Relaxed surfaces of Cu2SiZnS2Se2 (C2)

Miller indices refer to the conventional cell with roughly a = 7.6 Å, b = 10.6 Å, c = 5.4 Å, beta = 135.0°. A slab's termination, or an adsorbate's site, needn't be the most stable one. Unless it was free, the lattice is the bulk crystal's, which may come from another functional.

A (22-1) slab (8 Cu, 8 S, 8 Se, 4 Si and 4 Zn atoms), relaxed in r2SCAN+rVV10 with the first 10 atoms held:
32
Lattice="6.5175 0 0 -0.0155 7.6565 0 0 0 26.3453" pbc="T T F"
Si 4.181 3.863 10.95
Cu 4.272 0.035 11.008
S 4.158 3.884 13.114
Se 0.947 1.909 13.232
S 4.031 0.026 13.303
Se 0.886 5.831 13.306
Cu 5.078 5.786 13.915
Si 1.993 0.044 14.031
Zn 5.158 1.958 13.967
Cu 2.067 3.872 14.089
Se 5.572 5.895 6.81
Se 5.6 1.93 6.895
S 2.035 0.036 7.018
Si 0.031 0.032 7.822
Zn 3.529 1.464 7.932
Cu 3.512 6.28 7.856
Cu 5.896 3.968 8.081
S 6.374 0.049 10.004
Se 3.128 5.707 10.11
Se 3.076 2.006 10.211
S 6.218 3.848 10.277
Cu 0.749 1.926 10.837
Zn 0.825 5.811 10.878
S 2.013 0.055 16.197
Se 5.215 2.023 16.426
S 1.738 3.843 16.357
Se 5.246 5.669 16.357
Cu 6.363 0.026 16.562
Cu 2.919 2.042 16.559
Zn 2.944 5.673 16.669
Si 6.303 3.853 17.421
S 6.4 3.884 19.374

A (22-1) slab (12 Cu, 12 S, 12 Se, 6 Si and 6 Zn atoms), relaxed in r2SCAN+rVV10 with the first 16 atoms held:
48
Lattice="6.5175 0 0 -0.0155 7.6565 0 0 0 32.5069" pbc="T T F"
Se 0.947 1.909 13.232
S 4.031 0.026 13.303
Se 0.886 5.831 13.306
Cu 5.078 5.786 13.915
Si 1.993 0.044 14.031
Zn 5.158 1.958 13.967
Cu 2.067 3.872 14.089
S 1.969 0.065 16.194
Se 5.26 5.746 16.312
Se 5.215 2.011 16.387
S 1.826 3.863 16.384
Cu 2.889 1.966 16.996
Zn 2.954 5.795 17.048
Si 6.306 3.881 17.111
Cu 6.396 0.053 17.17
S 6.282 3.902 19.275
Se 5.59 5.896 6.82
Se 5.614 1.935 6.908
S 2.051 0.039 7.036
Si 0.045 0.034 7.833
Cu 3.53 6.28 7.868
Zn 3.545 1.469 7.951
Cu 5.899 3.972 8.1
S 6.374 0.052 10.012
Se 3.126 5.692 10.116
Se 3.081 2.014 10.227
S 6.217 3.85 10.298
Cu 0.754 1.928 10.84
Zn 0.826 5.816 10.885
Cu 4.249 0.021 10.979
Si 4.19 3.866 10.989
S 4.142 3.886 13.145
S 6.163 0.047 19.447
Se 3.009 1.919 19.381
Se 2.959 5.857 19.459
Si 4.115 0.065 20.114
Cu 4.175 3.883 20.184
Cu 0.64 5.805 20.206
Zn 0.725 1.982 20.266
S 4.137 0.079 22.292
S 3.848 3.866 22.453
Se 0.842 5.702 22.607
Cu 1.985 0.053 22.719
Se 0.806 2.037 22.7
Cu 5.021 2.065 22.705
Zn 5.043 5.699 22.796
Si 1.954 3.881 23.609
S 2.155 3.927 25.554
